Relaxed structures: amorphous Fe56B33Ta11

A learned potential made each cell by melting and quenching, and DFT then relaxed it at 0 K.

A cell of the glass, with its volume free (33 B, 56 Fe and 11 Ta atoms), relaxed in r2SCAN:
100
Lattice="10.0809 0 0 0 10.0809 0 0 0 10.0809" pbc="T T T"
Fe 5.94 5.661 0.049
Fe 0.3 0.1 0.375
Ta 3.148 0.537 0.468
B 3.973 6.38 0.507
Ta 7.913 9.563 0.57
Ta 4.294 3.862 0.94
Fe 9.565 4.127 0.892
Fe 8.45 2.043 1.046
Ta 7.869 6.786 1.289
B 5.263 10.029 1.303
B 6.383 2.615 1.547
Fe 0.491 6.423 1.508
B 4.909 1.655 1.705
Fe 0.767 1.912 1.776
Fe 3.718 8.458 1.887
Fe 9.904 8.591 2.146
Fe 6.711 4.503 2.158
Fe 2.828 6.334 2.192
Fe 5.278 6.356 2.232
Fe 6.188 8.577 2.296
Fe 6.758 0.873 2.444
Ta 1.522 4.262 2.529
B 1.716 8.014 2.515
Fe 3.057 2.217 2.652
Fe 1.792 0.025 2.811
B 8.061 8.644 2.916
B 7.71 2.684 2.983
B 9.565 3.048 2.996
Fe 8.842 5.003 3.013
B 8.985 7.041 3.311
Ta 4.494 0.213 3.533
Ta 9.202 0.693 3.514
Fe 3.938 4.372 3.563
Fe 5.5 2.715 3.722
B 5.006 8.045 3.748
Fe 0.841 6.605 4.02
B 0.814 8.701 3.999
B 2.721 5.944 4.23
Fe 6.973 7.131 4.285
B 7.077 1.57 4.414
B 0.162 4.271 4.442
Fe 2.863 8.201 4.382
Fe 6.853 9.566 4.411
B 2.619 1.081 4.452
Fe 1.065 2.374 4.461
Fe 6.577 4.738 4.518
Fe 4.66 6.28 4.61
B 3.428 2.702 4.709
Fe 8.602 3.044 4.878
Fe 9.081 8.436 4.936
Fe 9.062 5.843 5.257
Fe 1.146 10.075 5.441
Fe 2.071 4.47 5.455
B 6.695 2.864 5.714
B 3.383 10.01 5.653
B 0.951 7.949 5.759
Fe 4.96 8.661 5.788
Fe 5.244 1.264 5.967
B 7.262 8.551 6.045
Fe 7.73 0.776 6.285
B 9.924 4.022 6.269
Fe 3.019 6.712 6.335
Ta 4.593 4.018 6.444
Fe 2.763 1.686 6.472
Fe 10.043 1.716 6.516
Fe 5.835 6.609 6.615
Fe 7.701 4.674 6.755
B 8.354 2.764 6.894
Fe 8.192 7.15 7.12
Fe 2.273 8.865 7.178
Ta 0.527 6.098 7.373
Fe 1.657 3.419 7.581
B 2.635 5.173 7.582
Ta 9.533 9.194 7.579
B 4.279 7.898 7.67
Fe 6.515 2.768 7.765
B 6.043 0.894 7.912
Fe 6.632 9.08 7.907
Fe 4.207 9.954 7.923
B 6.275 5.055 8.137
Fe 1.376 1.071 8.381
Fe 4.063 2.122 8.47
Fe 9.487 3.587 8.493
Fe 4.319 6.001 8.502
B 6.576 6.819 8.53
Fe 8.371 1.386 8.682
B 5.115 3.981 8.838
B 3.359 4.064 8.753
Fe 8.247 5.658 8.991
B 7.906 7.845 9.122
B 1.391 9.203 9.078
Fe 2.81 7.791 9.362
B 0.043 5.576 9.631
Fe 10.071 7.7 9.6
Fe 2.053 5.418 9.799
Fe 5.943 1.27 9.926
B 0.017 2.122 9.867
Fe 7.092 3.644 9.876
Ta 5.334 8.253 9.903
Fe 1.926 2.939 10.034

A cell of the glass, with its volume free (33 B, 56 Fe and 11 Ta atoms), relaxed in r2SCAN:
100
Lattice="10.1155 0 0 0 10.1155 0 0 0 10.1155" pbc="T T T"
Fe 0.001 3.577 0.248
Fe 4.872 6.683 0.31
Fe 7.061 8.224 0.348
Fe 7.178 0.55 0.429
B 8.828 9.389 0.573
Ta 4.945 1.988 0.671
Fe 2.244 2.875 0.848
B 2.92 5.628 0.946
Fe 2.965 7.846 0.979
Fe 2.744 0.129 1.262
Fe 0.064 0.714 1.302
Fe 6.951 5.884 1.282
Ta 7.592 3.246 1.485
Fe 4.656 4.503 1.517
Fe 9.304 7.636 1.521
B 1.367 4.581 1.846
B 1.26 8.767 1.958
Fe 9.466 5.201 2.061
Fe 1.261 6.708 2.289
B 5.443 6.954 2.342
Ta 5.064 9.287 2.34
B 1.837 1.603 2.482
Fe 0.156 2.782 2.617
Fe 8.113 9.867 2.609
Fe 3.777 2.112 2.737
Fe 3.503 6.183 2.832
B 5.497 3.162 2.881
B 2.227 3.383 2.886
Fe 6.422 1.293 2.978
B 7.722 5.022 3.028
B 1.39 0.005 3.115
Fe 7.468 7.369 3.164
B 3.126 0.364 3.532
B 8.358 2.021 3.478
B 8.794 3.783 3.526
Fe 5.891 5.338 3.454
B 9.698 6.653 3.531
Fe 2.648 8.367 3.542
Fe 10.081 8.68 3.594
Fe 9.848 0.821 4.259
Ta 0.988 4.736 4.274
Ta 3.913 4.118 4.472
Fe 4.841 7.296 4.474
Fe 6.432 9.29 4.549
Fe 1.863 2.133 4.595
B 4.183 9.403 4.619
Fe 4.718 1.34 4.697
Ta 6.8 3.363 4.769
B 8.875 7.426 4.81
Fe 8.573 5.425 4.868
B 2.765 6.229 5.093
Fe 9.352 2.906 5.256
Fe 1.719 9.906 5.268
Fe 7.574 1.008 5.441
Fe 0.85 7.272 5.363
B 5.778 5.38 5.492
Fe 6.94 7.184 5.704
Ta 9.186 9.188 6.132
B 1.068 3.135 6.219
Fe 3.254 8.224 6.158
B 5.782 1.862 6.437
Fe 2.502 4.461 6.528
B 8.947 6.746 6.454
Fe 5.05 9.93 6.519
B 6.891 9.046 6.617
Fe 4.292 6.101 6.665
B 2.125 6.503 6.777
Fe 0.212 1.352 6.933
Ta 3.108 1.91 6.906
Fe 5.118 3.864 6.921
Ta 9.653 4.509 7.319
Fe 7.029 5.343 7.329
Fe 7.472 2.772 7.367
Fe 1.538 9.237 7.596
Fe 0.312 7.195 7.943
Fe 5.524 7.918 7.932
Fe 7.18 0.429 8.019
Fe 7.915 7.748 7.992
B 3.737 9.211 7.973
B 1.655 5.478 8.113
Fe 5.231 1.77 8.39
Fe 1.393 3.197 8.393
B 5.156 5.888 8.462
Fe 3.056 7.227 8.694
Fe 9.391 9.738 8.696
B 3.557 0.599 9.108
Fe 9.065 1.861 9.119
B 8.176 3.703 9.124
Ta 3.552 4.411 9.086
B 3.161 2.202 9.185
B 6.59 6.5 9.192
Fe 1.396 0.96 9.297
B 6.981 2.378 9.443
B 2.746 9.232 9.443
Fe 6.177 4.36 9.5
B 9.11 8.001 9.587
Ta 8.686 5.791 9.721
Fe 4.922 9.329 9.812
Fe 1.175 5.7 10.056
Fe 0.912 8.556 10.087

A cell of the glass, with its volume free (33 B, 56 Fe and 11 Ta atoms), relaxed in r2SCAN:
100
Lattice="10.0576 0 0 0 10.0576 0 0 0 10.0576" pbc="T T T"
Fe 5.07 0.721 0.078
B 6.992 3.75 0.183
Fe 9.789 6.397 0.311
Fe 9.806 0.309 0.447
B 6.526 2.137 0.568
Ta 9.241 3.052 0.646
Fe 2.091 9.919 0.644
Fe 1.806 4.776 0.655
Fe 3.299 2.2 0.961
Fe 2.249 7.269 1.141
B 0.216 8.421 1.06
Fe 5.051 3.969 1.155
B 5.806 9.237 1.177
B 1.17 1.591 1.365
Fe 7.563 0.522 1.496
Fe 7.818 8.192 1.466
Ta 5.197 6.999 1.675
Ta 7.699 5.349 1.802
B 0.011 5.058 2.032
Fe 3.856 9.292 2.148
Fe 1.369 3.375 2.316
Fe 5.331 1.363 2.356
Fe 7.212 2.893 2.39
Fe 3.381 5.265 2.356
B 9.35 9.409 2.413
Fe 9.577 7.136 2.592
Fe 9.708 1.419 2.701
Fe 1.454 8.718 2.926
Fe 2.392 1.024 3.015
Fe 6.196 9.032 3.139
B 7.079 7.053 3.209
B 3.133 7.329 3.158
Fe 9.353 3.651 3.546
Fe 1.367 5.924 3.499
Fe 5.549 5.081 3.574
Ta 3.481 3.161 3.803
B 1.075 2.361 3.99
B 7.416 4.245 3.997
Ta 7.713 0.889 4.205
Fe 8.357 8.427 4.292
Fe 4.609 0.687 4.502
Fe 6.017 2.795 4.516
B 0.254 7.571 4.493
Fe 0.267 10.028 4.493
Fe 4.274 8.442 4.581
B 2.544 9.976 4.687
B 9.793 2.077 5.036
Ta 8.815 5.841 5.009
Fe 6.274 7.314 5.109
B 6.181 9.423 5.101
Fe 1.095 4.203 5.218
Fe 2.058 8.098 5.243
Ta 3.493 5.913 5.26
B 4.7 3.997 5.575
Fe 1.909 1.771 5.703
Fe 8.118 3.124 5.677
B 0.967 6.352 5.672
Fe 6.413 5.067 5.817
B 7.6 9.141 6.049
B 3.016 3.637 6.15
B 1.385 9.91 6.206
Fe 4.466 2.127 6.348
Fe 3.396 0.028 6.673
Fe 9.149 0.777 6.746
Fe 6.616 1.101 6.651
B 6.147 3.229 6.74
B 3.678 8.052 6.662
Ta 9.832 8.302 6.685
B 8.288 4.715 7.047
Fe 5.625 9.019 7.05
B 2.042 8.729 7.327
Ta 0.117 3.126 7.374
Fe 2.231 6.749 7.377
Fe 4.966 6.718 7.509
Ta 7.485 6.877 7.54
Fe 4.469 4.482 7.568
Fe 10.047 5.874 7.567
B 7.714 9.254 7.715
B 6.601 4.601 7.849
Fe 3.048 2.347 8.04
Fe 2.164 4.543 8.011
B 4.678 0.75 8.101
Fe 1.204 0.465 8.214
Fe 7.796 2.785 8.178
B 9.459 1.495 8.835
Fe 5.488 2.718 8.819
Fe 7.398 0.697 9.124
Fe 8.331 4.924 9.121
Fe 1.106 8.157 9.144
Ta 3.727 8.57 9.07
B 3.129 0.743 9.173
B 0.377 4.622 9.233
B 1.483 6.148 9.211
Fe 8.831 8.522 9.29
Fe 6.375 8.436 9.391
B 3.539 3.795 9.518
Fe 1.404 2.544 9.609
Fe 5.985 5.577 9.56
Fe 3.648 5.946 9.598
B 7.658 6.781 9.936

A cell of the glass, with its volume free (33 B, 56 Fe and 11 Ta atoms), relaxed in r2SCAN:
100
Lattice="10.0876 0 0 0 10.0876 0 0 0 10.0876" pbc="T T T"
Ta 8.624 9.819 0.026
Fe 9.959 2.748 0.061
B 8.362 4.058 0.127
Fe 0.381 5.125 0.12
Ta 7.956 6.38 0.105
Fe 4.563 0.901 0.277
Fe 1.169 9.173 0.641
Fe 2.031 1.58 0.735
B 6.715 1.346 0.833
Fe 6.298 9.134 0.792
B 4.576 4.363 1.146
B 3.094 9.936 1.082
Fe 6.627 4.279 1.212
B 1.408 6.823 1.217
B 8.115 2.322 1.368
Ta 5.327 6.856 1.561
Fe 2.864 5.299 1.758
Fe 10.044 1.208 1.86
Fe 3.023 7.939 1.857
B 7.883 8.245 1.922
Fe 9.049 4.388 2.058
Fe 1.37 3.361 2.169
B 0.795 5.441 2.158
Fe 9.691 7.232 2.151
B 9.512 9.292 2.188
Ta 4.013 2.417 2.367
Fe 4.744 9.694 2.525
Ta 7.541 0.418 2.828
Fe 7.459 6.014 2.98
B 6.503 8.381 2.991
Ta 1.917 9.868 3.068
Fe 5.057 4.793 3.187
Fe 6.929 3.145 3.272
B 3.751 6.492 3.32
Fe 1.791 6.748 3.466
Fe 9.276 2.477 3.699
B 5.665 1.411 3.943
Fe 0.38 4.809 4.039
B 8.48 4.476 4.08
Fe 9.844 10.053 4.115
Fe 2.837 4.639 4.265
Fe 5.469 7.022 4.255
Fe 3.764 0.737 4.432
Ta 1.675 2.287 4.672
Fe 3.432 8.331 4.688
Fe 6.053 9.579 4.791
Fe 0.512 7.91 4.866
Fe 4.743 3.033 4.982
B 8.129 0.111 5.087
Ta 7.888 7.819 5.066
Fe 6.859 4.805 5.197
B 4.738 5.106 5.276
Fe 7.206 2.061 5.37
B 1.369 6.007 5.528
B 5.338 1.101 5.839
Fe 9.275 3.58 5.885
B 1.2 4.237 5.893
Fe 1.661 9.898 5.907
Fe 9.646 1.274 6.119
Fe 9.373 5.888 6.061
B 5.763 6.303 6.092
B 9.432 9.268 6.096
B 4.359 9.695 6.052
Fe 3.362 6.435 6.203
Fe 3.179 3.898 6.611
Fe 3.435 1.442 6.686
Fe 5.673 8.145 6.835
B 7.332 3.83 7.006
Fe 0.898 7.479 7.178
Ta 7.552 0.253 7.262
B 8.367 2.432 7.346
Fe 5.309 4.674 7.302
Fe 3.119 8.593 7.333
Fe 5.851 2.364 7.479
Fe 7.325 5.947 7.499
Ta 1.168 2.423 7.683
Fe 1.229 5.122 7.772
Fe 8.459 7.995 7.817
Fe 0.299 9.644 8.024
Fe 4.944 0.1 8.05
B 3.38 5.37 8.1
B 4.232 6.904 8.102
B 9.452 6.186 8.218
Fe 8.983 4.24 8.302
B 9.297 1.367 8.477
B 3.886 1.931 8.617
B 6.755 9.097 8.846
Fe 2.512 0.342 8.882
B 1.825 8.461 8.865
B 6.907 4.326 9.012
Fe 5.946 7.401 9.066
Fe 7.642 2.343 9.328
B 6.461 0.664 9.36
Fe 5.042 5.398 9.503
B 0.555 0.912 9.58
Fe 2.579 6.631 9.593
Fe 0.194 7.449 9.586
Fe 5.32 2.98 9.749
Ta 2.856 3.737 9.712
Fe 3.923 8.553 9.816
